Relaxed crystal structures

KIn2NbS4 (I-42m), relaxed in r2SCAN:
{"group": "I-42m", "cell": {"a": 7.603, "c": 7.742}, "sites": [["Nb", "2a", 0, 0, 0], ["K", "2b", 0, 0, 0.5], ["In", "4c", 0, 0.5, 0], ["S", "8i", 0.1794, 0.1794, 0.1581]]}

Cs2Zn3Nb2S9 (P1), relaxed in r2SCAN:
{"group": "P1", "cell": {"a": 6.608, "b": 6.613, "c": 11.034, "alpha": 80.4, "beta": 87.72, "gamma": 80.18}, "sites": [["Cs", "1a", 0, 0, 0.945], ["Cs", "1a", 0.3142, 0.3608, 0.2243], ["S", "1a", 0.8232, 0.3453, 0.3786], ["S", "1a", 0.3166, 0.3892, 0.5401], ["S", "1a", 0.8071, 0.435, 0.7159], ["S", "1a", 0.2757, 0.4799, 0.8827], ["S", "1a", 0.7427, 0.524, 0.0354], ["S", "1a", 0.0752, 0.8776, 0.2828], ["S", "1a", 0.5813, 0.8641, 0.4577], ["S", "1a", 0.0685, 0.9135, 0.622], ["S", "1a", 0.5284, 0.9513, 0.8035], ["Zn", "1a", 0.6273, 0.496, 0.5316], ["Zn", "1a", 0.1307, 0.5488, 0.6861], ["Zn", "1a", 0.3874, 1.0388, 0.6073], ["Nb", "1a", 0.585, 0.5978, 0.8575], ["Nb", "1a", 0.8908, 0.9952, 0.4347]]}

Cs2Cd3Nb2S9 (P1), relaxed in r2SCAN:
{"group": "P1", "cell": {"a": 6.813, "b": 6.972, "c": 11.253, "alpha": 79.86, "beta": 86.59, "gamma": 78.55}, "sites": [["Cs", "1a", 0, 0, 0.945], ["Cs", "1a", 0.3468, 0.3538, 0.2192], ["S", "1a", 0.8596, 0.3318, 0.3553], ["S", "1a", 0.323, 0.4094, 0.5211], ["S", "1a", 0.808, 0.4382, 0.7244], ["S", "1a", 0.2982, 0.4963, 0.8953], ["S", "1a", 0.7567, 0.5311, 0.0337], ["S", "1a", 0.1261, 0.8739, 0.2816], ["S", "1a", 0.6241, 0.8811, 0.4331], ["S", "1a", 0.0643, 0.9396, 0.6133], ["S", "1a", 0.5398, 0.9457, 0.8113], ["Cd", "1a", 0.6561, 0.5049, 0.516], ["Cd", "1a", 0.1428, 0.5621, 0.6887], ["Cd", "1a", 0.4115, 0.0477, 0.5983], ["Nb", "1a", 0.5971, 0.6065, 0.8625], ["Nb", "1a", 0.9249, 0.9996, 0.4209]]}

CsCdNbS4 (I-4), relaxed in r2SCAN:
{"group": "I-4", "cell": {"a": 8.538, "c": 6.097}, "sites": [["Nb", "2a", 0, 0, 0], ["Cd", "2b", 0, 0, 0.5], ["Cs", "2c", 0, 0.5, 0.25], ["S", "8g", 0.1877, 0.114, 0.2164]]}

Cs2Mg3Nb2S9 (P1), relaxed in r2SCAN:
{"group": "P1", "cell": {"a": 6.737, "b": 6.886, "c": 11.131, "alpha": 80.1, "beta": 86.83, "gamma": 78.78}, "sites": [["Cs", "1a", 0, 0, 0.945], ["Cs", "1a", 0.3395, 0.3556, 0.2189], ["S", "1a", 0.8528, 0.3305, 0.3618], ["S", "1a", 0.3361, 0.3967, 0.5307], ["S", "1a", 0.8156, 0.4398, 0.7181], ["S", "1a", 0.2977, 0.491, 0.8871], ["S", "1a", 0.7582, 0.5277, 0.0342], ["S", "1a", 0.1176, 0.8714, 0.278], ["S", "1a", 0.6189, 0.8711, 0.4425], ["S", "1a", 0.078, 0.924, 0.613], ["S", "1a", 0.5394, 0.9437, 0.8059], ["Mg", "1a", 0.6543, 0.5015, 0.5179], ["Mg", "1a", 0.1436, 0.5557, 0.6843], ["Mg", "1a", 0.406, 0.0436, 0.5986], ["Nb", "1a", 0.5994, 0.6023, 0.8598], ["Nb", "1a", 0.9215, 0.9945, 0.4224]]}

Cs2Cd3Nb2S9 (P1), relaxed in r2SCAN:
{"group": "P1", "cell": {"a": 5.481, "b": 8.8, "c": 10.439, "alpha": 77.33, "beta": 74.37, "gamma": 90.43}, "sites": [["Cs", "1a", 0.012, 0.016, 0.975], ["Cs", "1a", 0.3387, 0.7614, 0.3373], ["S", "1a", 0.7271, 0.6343, 0.5757], ["S", "1a", 0.053, 0.4415, 0.8356], ["S", "1a", 0.4585, 0.2374, 0.12], ["S", "1a", 0.8121, 0.0679, 0.3512], ["S", "1a", 0.1621, 0.8683, 0.6657], ["S", "1a", 0.5604, 0.7205, 0.9358], ["S", "1a", 0.8718, 0.5141, 0.2194], ["S", "1a", 0.2804, 0.3297, 0.4637], ["S", "1a", 0.6116, 0.1441, 0.7743], ["Nb", "1a", 0.8663, 0.667, 0.7549], ["Nb", "1a", 0.6134, 0.2881, 0.2881], ["Cd", "1a", 0.2519, 0.4809, 0.0235], ["Cd", "1a", 0.9072, 0.0963, 0.5718], ["Cd", "1a", 0.4573, 0.377, 0.6617]]}

KSr2NbS5 (I4/mcm), relaxed in r2SCAN:
{"group": "I4/mcm", "cell": {"a": 8.296, "c": 13.797}, "sites": [["K", "4a", 0, 0, 0.25], ["Nb", "4b", 0, 0.5, 0.25], ["Sr", "8h", 0.6673, 0.1673, 0], ["S", "4c", 0, 0, 0], ["S", "16l", 0.1492, 0.6492, 0.1459]]}

K2Zn3Nb2S9 (P1), relaxed in r2SCAN:
{"group": "P1", "cell": {"a": 6.575, "b": 6.547, "c": 10.307, "alpha": 81.8, "beta": 84.61, "gamma": 80.52}, "sites": [["K", "1a", 0, 0, 0.95], ["K", "1a", 0.3367, 0.3707, 0.2386], ["S", "1a", 0.8809, 0.3357, 0.3802], ["S", "1a", 0.3524, 0.3881, 0.5453], ["S", "1a", 0.8246, 0.4362, 0.7399], ["S", "1a", 0.2716, 0.4984, 0.9162], ["S", "1a", 0.7267, 0.5671, 0.0748], ["S", "1a", 0.1419, 0.8718, 0.2653], ["S", "1a", 0.6267, 0.8562, 0.4566], ["S", "1a", 0.0973, 0.9125, 0.6338], ["S", "1a", 0.536, 0.9719, 0.8268], ["Zn", "1a", 0.6656, 0.4935, 0.5424], ["Zn", "1a", 0.1516, 0.5494, 0.7049], ["Zn", "1a", 0.4191, 0.0388, 0.6165], ["Nb", "1a", 0.5853, 0.6185, 0.8865], ["Nb", "1a", 0.941, 0.986, 0.4322]]}
